Relaxed surfaces of TaZr2N3 (I4/mmm)

Miller indices refer to the conventional cell with roughly a = 3.2 Å, c = 13.6 Å. A slab's termination, or an adsorbate's site, needn't be the most stable one. Unless it was free, the lattice is the bulk crystal's, which may come from another functional.

A (001) slab (6 N, 2 Ta and 4 Zr atoms), relaxed in r2SCAN:
12
Lattice="3.1954 0 0 0 3.1954 0 0 0 26.2729" pbc="T T F"
N 0 0 7.434
Zr 1.598 1.598 7.622
N 1.598 1.598 9.715
Ta 0 0 9.776
Zr 1.598 1.598 11.923
N 0 0 12.042
N 1.598 1.598 14.231
Zr 0 0 14.35
Ta 1.598 1.598 16.497
N 0 0 16.558
Zr 0 0 18.651
N 1.598 1.598 18.839

A (110) slab (15 N, 5 Ta and 10 Zr atoms), relaxed in r2SCAN with the first 6 atoms held:
30
Lattice="4.519 0 0 -2.2595 6.7825 0 0 0 24.038" pbc="T T F"
Ta 0 0 12.019
N 2.259 0 12.019
N 0 2.245 12.019
Zr 2.259 2.219 12.019
N 2.259 4.537 12.019
Zr 0 4.564 12.019
N 2.259 0 7.376
N 0 2.196 7.389
N 2.259 4.587 7.389
Zr 2.259 2.205 7.582
Zr 0 4.578 7.582
Ta 0 0 7.776
Ta 2.259 0 9.684
N 2.259 2.226 9.759
Zr 0 2.267 9.758
Zr 2.259 4.516 9.758
N 0 4.556 9.759
N 0 0 9.873
N 0 0 14.165
N 2.259 2.226 14.279
Zr 0 2.267 14.28
Zr 2.259 4.516 14.28
N 0 4.556 14.279
Ta 2.259 0 14.354
Ta 0 0 16.262
Zr 2.259 2.205 16.456
Zr 0 4.578 16.456
N 0 2.196 16.649
N 2.259 4.587 16.649
N 2.259 0 16.662
